Relaxed structures: F-43m InAs(111)A on Fm-3m Li2O(111)

4 cells of InAs(111)A on 7 of Li2O(111), with [01-1] along [2-31]; the film is strained by −0.8% and −0.8% in the plane and +0.5% along its normal. The learned potential PET-MAD placed the film on the substrate, for up to three pairs of terminations. DFT then relaxed up to 6 Å on each side of the interface, with the rest of the substrate held and the rest of the film rigid, and the same atoms of each slab alone.

The interface (28 As, 28 In, 98 Li and 49 O atoms), relaxed in r2SCAN+rVV10:
203
Lattice="-1.6139 8.3859 0 -6.4555 -5.5906 0 0 0 56" pbc="T T F"
Li -6.454 -3.729 6.891
Li -4.84 -0.934 6.891
Li -1.612 -0.934 6.891
Li -6.454 1.861 6.891
Li -3.226 1.861 6.891
Li -4.84 4.656 6.891
Li -1.612 4.656 6.891
O -4.839 -2.797 7.518
O -6.453 -0.001 7.518
O -3.225 -0.001 7.518
O -8.067 2.794 7.518
O -4.839 2.794 7.518
O -1.611 2.794 7.518
O -3.225 5.589 7.518
Li -6.451 -1.863 8.177
Li -3.223 -1.863 8.177
Li -4.837 0.932 8.177
Li -1.61 0.932 8.177
Li -6.451 3.727 8.177
Li -3.223 3.727 8.177
Li -1.61 6.522 8.177
Li -4.841 -2.798 9.488
Li -6.455 -0.002 9.488
Li -3.227 -0.002 9.488
Li -4.841 2.793 9.488
Li -1.613 2.793 9.488
Li -3.227 5.588 9.488
Li -1.613 8.383 9.488
O -6.451 -1.864 10.146
O -3.223 -1.864 10.146
O -4.837 0.931 10.146
O -1.609 0.931 10.146
O -6.451 3.726 10.146
O -3.223 3.726 10.146
O -1.609 6.522 10.146
Li -6.454 -3.729 10.792
Li -4.84 -0.934 10.792
Li -1.613 -0.934 10.792
Li -6.454 1.862 10.792
Li -3.227 1.862 10.792
Li -4.84 4.657 10.792
Li -1.613 4.657 10.792
Li -6.455 -1.863 12.097
Li -3.228 -1.863 12.097
Li -4.842 0.932 12.097
Li -1.614 0.932 12.097
Li -6.455 3.727 12.097
Li -3.228 3.727 12.097
Li -1.614 6.522 12.097
O -6.455 -3.727 12.756
O -4.842 -0.932 12.756
O -1.614 -0.932 12.756
O -6.455 1.863 12.756
O -3.228 1.863 12.756
O -4.842 4.659 12.756
O -1.614 4.659 12.756
Li -4.842 -2.795 13.415
Li -6.455 0 13.415
Li -3.228 0 13.415
Li 0 0 13.415
Li -4.842 2.795 13.415
Li -1.614 2.795 13.415
Li -3.228 5.591 13.415
Li -6.455 -3.727 14.733
Li -4.842 -0.932 14.733
Li -1.614 -0.932 14.733
Li -6.455 1.863 14.733
Li -3.228 1.863 14.733
Li -4.842 4.659 14.733
Li -1.614 4.659 14.733
O -4.842 -2.795 15.392
O -6.455 0 15.392
O -3.228 0 15.392
O 0 0 15.392
O -4.842 2.795 15.392
O -1.614 2.795 15.392
O -3.228 5.591 15.392
Li -6.455 -1.863 16.051
Li -3.228 -1.863 16.051
Li -4.842 0.932 16.051
Li -1.614 0.932 16.051
Li -6.455 3.727 16.051
Li -3.228 3.727 16.051
Li -1.614 6.522 16.051
Li -4.842 -2.795 17.368
Li -6.455 0 17.368
Li -3.228 0 17.368
Li 0 0 17.368
Li -4.842 2.795 17.368
Li -1.614 2.795 17.368
Li -3.228 5.591 17.368
O -6.455 -1.863 18.027
O -3.228 -1.863 18.027
O -4.842 0.932 18.027
O -1.614 0.932 18.027
O -6.455 3.727 18.027
O -3.228 3.727 18.027
O -1.614 6.522 18.027
Li -6.455 -3.727 18.686
Li -4.842 -0.932 18.686
Li -1.614 -0.932 18.686
Li -6.455 1.863 18.686
Li -3.228 1.863 18.686
Li -4.842 4.659 18.686
Li -1.614 4.659 18.686
Li -6.455 -1.869 19.999
Li -3.234 -1.87 20
Li -4.844 0.943 19.999
Li -1.614 0.932 20.011
Li -6.443 3.725 20.004
Li -3.234 3.723 20.006
Li -1.614 6.522 19.995
O -4.845 -0.965 20.649
O -6.442 1.87 20.618
O -3.23 1.861 20.632
O -1.646 4.669 20.649
O -6.439 -3.718 20.664
O -1.611 -0.948 20.657
O -4.843 4.679 20.73
Li -4.844 -2.805 21.324
Li -6.462 -0.013 21.288
Li -3.248 -0.033 21.286
Li -8.034 2.795 21.289
Li -1.616 2.814 21.301
Li -3.243 5.598 21.309
Li -4.834 2.814 21.351
Li -1.569 -0.792 22.628
Li -6.436 1.847 22.582
Li -3.171 1.777 22.579
Li -1.647 4.666 22.648
Li -6.565 -3.773 22.673
Li -4.852 -0.927 22.662
Li -4.835 4.651 22.857
O -6.461 -0.001 23.17
O -3.218 -0.006 23.202
O -8.047 2.784 23.207
O -1.629 2.782 23.217
O -4.894 2.762 23.311
O -4.832 -2.71 23.614
O -3.17 5.503 23.604
Li -6.62 -1.779 23.943
Li -4.816 0.873 23.937
Li -3.098 -1.691 24.02
Li -3.225 3.454 23.964
Li -6.572 3.673 23.996
Li -1.469 6.601 23.976
Li -1.664 0.944 24.233
In -4.896 -2.331 26.005
In -2.9 5.198 25.991
As -6.659 -0.209 26.401
In -5.655 2.281 26.388
As -6.132 -4.567 26.509
As -2.648 -1.05 26.534
As -3.102 2.576 26.485
In -2.673 -1.512 29.14
In -6.67 -0.168 29.097
In -3.364 2.682 29.138
In -5.846 -4.395 29.151
As -4.265 0.369 30.042
As -5.035 4.514 30.03
As -1.843 7.264 30.046
As -0.956 3.1 30.055
In -4.243 0.307 32.675
In -1.015 3.102 32.675
In -5.05 4.5 32.675
In -1.822 7.295 32.675
As -5.049 -2.022 33.574
As -1.822 0.774 33.574
As -5.856 2.171 33.574
As -2.629 4.967 33.574
In -5.05 -2.022 36.209
In -1.822 0.773 36.209
In -5.857 2.171 36.209
In -2.629 4.966 36.209
As -5.856 -4.351 37.108
As -2.629 -1.556 37.108
As -6.663 -0.158 37.108
As -3.435 2.637 37.108
In -5.857 -4.352 39.744
In -2.629 -1.556 39.744
In -6.664 -0.159 39.744
In -3.436 2.636 39.744
As -4.242 0.308 40.642
As -1.015 3.103 40.642
As -5.049 4.501 40.642
As -1.822 7.296 40.642
In -4.243 0.307 43.278
In -1.015 3.102 43.278
In -5.05 4.5 43.278
In -1.822 7.295 43.278
As -5.05 -2.023 43.841
As -1.819 0.771 44.254
As -5.858 2.17 44.254
As -2.626 4.968 44.255
In -5.042 -2.021 46.329
In -1.912 0.874 46.956
In -5.705 2.187 46.956
In -2.673 4.808 46.955
As -5.807 -4.242 47.667
As -2.738 -1.59 47.671
As -6.579 -0.26 47.673
As -3.43 2.622 48.151
In -5.04 -2.033 49.185

The strained slab of F-43m InAs(111)A alone (28 As and 28 In atoms), relaxed in r2SCAN+rVV10:
56
Lattice="-1.6139 8.3859 0 -6.4555 -5.5906 0 0 0 35.84" pbc="T T F"
In -4.898 -2.168 6.516
In -5.793 2.35 6.52
In -2.835 4.947 6.517
As -6.187 -4.422 6.584
As -2.496 -1.173 6.578
As -6.665 -0.166 6.631
As -3.217 2.379 6.584
In -2.614 -1.521 9.246
In -5.864 -4.347 9.251
In -6.659 -0.154 9.318
In -3.422 2.635 9.25
As -4.232 0.322 10.203
As -1.012 3.103 10.202
As -5.041 4.518 10.176
As -1.817 7.311 10.203
In -4.238 0.319 12.826
In -1.01 3.114 12.826
In -5.045 4.512 12.826
In -1.817 7.307 12.826
As -5.044 -2.01 13.725
As -1.817 0.786 13.725
As -5.851 2.183 13.725
As -2.624 4.979 13.725
In -5.045 -2.01 16.361
In -1.817 0.785 16.361
In -5.852 2.182 16.361
In -2.624 4.978 16.361
As -5.851 -4.339 17.259
As -2.624 -1.544 17.259
As -6.658 -0.146 17.259
As -3.43 2.649 17.259
In -5.852 -4.34 19.895
In -2.624 -1.545 19.895
In -6.659 -0.147 19.895
In -3.431 2.648 19.895
As -4.237 0.32 20.793
As -1.01 3.115 20.793
As -5.044 4.513 20.793
As -1.817 7.308 20.793
In -4.238 0.319 23.429
In -1.01 3.114 23.429
In -5.045 4.512 23.429
In -1.817 7.307 23.429
As -5.045 -2.011 23.993
As -1.814 0.783 24.405
As -5.853 2.182 24.405
As -2.621 4.98 24.406
In -5.037 -2.009 26.48
In -1.907 0.885 27.107
In -5.7 2.199 27.107
In -2.668 4.82 27.106
As -5.802 -4.231 27.818
As -2.733 -1.578 27.822
As -6.574 -0.248 27.825
As -3.425 2.634 28.302
In -5.035 -2.021 29.336

The interface (28 As, 28 In, 98 Li and 49 O atoms), relaxed in r2SCAN+rVV10:
203
Lattice="-1.6139 8.3859 0 -6.4555 -5.5906 0 0 0 56" pbc="T T F"
Li -6.454 -3.729 6.782
Li -4.84 -0.934 6.782
Li -1.612 -0.934 6.782
Li -6.454 1.861 6.782
Li -3.226 1.861 6.782
Li -4.84 4.656 6.782
Li -1.612 4.656 6.782
O -4.839 -2.797 7.41
O -6.453 -0.001 7.41
O -3.225 -0.001 7.41
O -8.067 2.794 7.41
O -4.839 2.794 7.41
O -1.611 2.794 7.41
O -3.225 5.589 7.41
Li -6.451 -1.863 8.068
Li -3.223 -1.863 8.068
Li -4.837 0.932 8.068
Li -1.61 0.932 8.068
Li -6.451 3.727 8.068
Li -3.223 3.727 8.068
Li -1.61 6.522 8.068
Li -4.841 -2.798 9.38
Li -6.455 -0.002 9.38
Li -3.227 -0.002 9.38
Li -4.841 2.793 9.38
Li -1.613 2.793 9.38
Li -3.227 5.588 9.38
Li -1.613 8.383 9.38
O -6.451 -1.864 10.037
O -3.223 -1.864 10.037
O -4.837 0.931 10.037
O -1.609 0.931 10.037
O -6.451 3.726 10.037
O -3.223 3.726 10.037
O -1.609 6.522 10.037
Li -6.454 -3.729 10.684
Li -4.84 -0.934 10.684
Li -1.613 -0.934 10.684
Li -6.454 1.862 10.684
Li -3.227 1.862 10.684
Li -4.84 4.657 10.684
Li -1.613 4.657 10.684
Li -6.455 -1.863 11.989
Li -3.228 -1.863 11.989
Li -4.842 0.932 11.989
Li -1.614 0.932 11.989
Li -6.455 3.727 11.989
Li -3.228 3.727 11.989
Li -1.614 6.522 11.989
O -6.455 -3.727 12.648
O -4.842 -0.932 12.648
O -1.614 -0.932 12.648
O -6.455 1.863 12.648
O -3.228 1.863 12.648
O -4.842 4.659 12.648
O -1.614 4.659 12.648
Li -4.842 -2.795 13.307
Li -6.455 0 13.307
Li -3.228 0 13.307
Li 0 0 13.307
Li -4.842 2.795 13.307
Li -1.614 2.795 13.307
Li -3.228 5.591 13.307
Li -6.455 -3.727 14.625
Li -4.842 -0.932 14.625
Li -1.614 -0.932 14.625
Li -6.455 1.863 14.625
Li -3.228 1.863 14.625
Li -4.842 4.659 14.625
Li -1.614 4.659 14.625
O -4.842 -2.795 15.283
O -6.455 0 15.283
O -3.228 0 15.283
O 0 0 15.283
O -4.842 2.795 15.283
O -1.614 2.795 15.283
O -3.228 5.591 15.283
Li -6.455 -1.863 15.942
Li -3.228 -1.863 15.942
Li -4.842 0.932 15.942
Li -1.614 0.932 15.942
Li -6.455 3.727 15.942
Li -3.228 3.727 15.942
Li -1.614 6.522 15.942
Li -4.842 -2.795 17.26
Li -6.455 0 17.26
Li -3.228 0 17.26
Li 0 0 17.26
Li -4.842 2.795 17.26
Li -1.614 2.795 17.26
Li -3.228 5.591 17.26
O -6.455 -1.863 17.919
O -3.228 -1.863 17.919
O -4.842 0.932 17.919
O -1.614 0.932 17.919
O -6.455 3.727 17.919
O -3.228 3.727 17.919
O -1.614 6.522 17.919
Li -6.455 -3.727 18.578
Li -4.842 -0.932 18.578
Li -1.614 -0.932 18.578
Li -6.455 1.863 18.578
Li -3.228 1.863 18.578
Li -4.842 4.659 18.578
Li -1.614 4.659 18.578
Li -6.45 -1.875 19.891
Li -3.226 -1.863 19.899
Li -4.834 0.942 19.891
Li -1.613 0.932 19.889
Li -6.456 3.728 19.899
Li -3.227 3.726 19.899
Li -1.626 6.524 19.891
O -6.452 -3.736 20.533
O -1.623 -0.929 20.533
O -3.22 1.87 20.532
O -4.841 4.659 20.531
O -4.858 -0.915 20.574
O -6.461 1.84 20.574
O -1.591 4.665 20.574
Li -4.842 -2.789 21.211
Li -6.455 0 21.157
Li -3.244 0.018 21.209
Li -4.846 2.792 21.209
Li -1.588 2.801 21.209
Li -3.223 5.588 21.211
Li -1.621 8.362 21.21
Li -6.433 -3.78 22.493
Li -1.67 -0.924 22.492
Li -3.191 1.909 22.49
Li -4.841 4.658 22.517
Li -4.795 -0.956 22.605
Li -6.456 1.916 22.605
Li -1.659 4.631 22.605
O -4.856 -2.806 23.139
O -4.823 2.786 23.135
O -3.23 5.61 23.14
O -3.215 0.014 23.181
O -0.016 0.003 23.181
O -1.607 2.779 23.181
O -6.457 -0.002 23.431
Li -1.612 0.932 23.844
Li -6.451 -2.129 23.93
Li -3.222 -1.928 23.933
Li -4.605 1.072 23.931
Li -6.401 3.764 23.934
Li -3.287 3.753 23.934
Li -1.849 6.653 23.931
As -6.448 0.012 25.367
In -4.844 4.633 26.364
In -4.108 0.461 27.23
In -0.744 3.407 27.222
In -1.552 7.392 27.221
As -5.533 -4.149 27.813
As -2.465 -1.535 27.806
As -3.27 2.906 27.814
As -6.431 0.049 28.366
In -5.659 -4.188 30.504
In -2.402 -1.367 30.501
In -3.201 2.788 30.505
In -6.444 0.008 30.91
As -4.83 -1.854 31.498
As -1.602 0.941 31.498
As -5.637 2.339 31.498
As -2.409 5.134 31.498
In -4.83 -1.854 34.133
In -1.603 0.941 34.133
In -5.637 2.339 34.133
In -2.41 5.134 34.133
As -4.023 0.475 35.032
As -0.795 3.271 35.032
As -4.83 4.668 35.032
As -1.602 7.464 35.032
In -4.024 0.475 37.667
In -0.796 3.271 37.667
In -4.83 4.668 37.667
In -1.603 7.464 37.667
As -5.637 -4.183 38.566
As -2.409 -1.388 38.566
As -6.444 0.009 38.566
As -3.216 2.805 38.566
In -5.637 -4.183 41.201
In -2.41 -1.388 41.201
In -6.444 0.009 41.201
In -3.217 2.805 41.201
As -4.83 -1.854 42.1
As -1.602 0.941 42.1
As -5.637 2.339 42.1
As -2.409 5.134 42.1
In -4.842 -1.862 44.73
In -1.602 0.919 44.737
In -5.66 2.329 44.738
In -2.414 5.137 44.736
As -4.024 0.487 45.644
As -0.826 3.255 45.644
As -4.824 4.645 45.643
As -1.611 7.452 45.607
In -6.801 -2.245 48.234
In -4.186 0.029 48.234
In -5.136 4.999 48.238
In -1.609 7.455 48.238
As -5.668 -4.262 49.422
As -2.345 -1.386 49.412
As -6.503 0.05 49.417

The strained slab of F-43m InAs(111)A alone (28 As and 28 In atoms), relaxed in r2SCAN+rVV10:
56
Lattice="-1.6139 8.3859 0 -6.4555 -5.5906 0 0 0 38.4" pbc="T T F"
As -2.406 5.131 7.006
In -0.944 3.468 8.686
In -4.583 4.729 8.685
In -1.683 7.213 8.687
As -5.635 -4.189 9.319
In -4.002 0.517 9.727
As -2.38 -1.411 9.963
As -6.47 0.006 9.962
As -3.182 2.893 9.988
In -5.631 -4.172 12.228
In -2.41 -1.373 12.566
In -6.432 0.02 12.565
In -3.214 2.807 12.583
As -4.825 -1.844 13.389
As -1.598 0.951 13.389
As -5.632 2.349 13.389
As -2.405 5.144 13.389
In -4.826 -1.844 16.025
In -1.598 0.951 16.025
In -5.633 2.349 16.025
In -2.405 5.144 16.025
As -4.018 0.485 16.924
As -0.791 3.281 16.924
As -4.825 4.678 16.924
As -1.598 7.473 16.924
In -4.019 0.485 19.559
In -0.792 3.281 19.559
In -4.826 4.678 19.559
In -1.599 7.474 19.559
As -5.632 -4.174 20.458
As -2.405 -1.378 20.458
As -6.439 0.019 20.458
As -3.211 2.815 20.458
In -5.633 -4.173 23.093
In -2.405 -1.378 23.093
In -6.44 0.019 23.093
In -3.212 2.815 23.093
As -4.825 -1.844 23.992
As -1.598 0.951 23.992
As -5.632 2.349 23.992
As -2.405 5.144 23.992
In -4.837 -1.852 26.621
In -1.597 0.929 26.629
In -5.656 2.339 26.63
In -2.41 5.147 26.628
As -4.019 0.497 27.536
As -0.822 3.265 27.536
As -4.82 4.655 27.535
As -1.606 7.462 27.499
In -6.796 -2.236 30.126
In -4.182 0.039 30.126
In -5.131 5.009 30.13
In -1.604 7.465 30.13
As -5.664 -4.252 31.314
As -2.341 -1.376 31.304
As -6.499 0.06 31.309
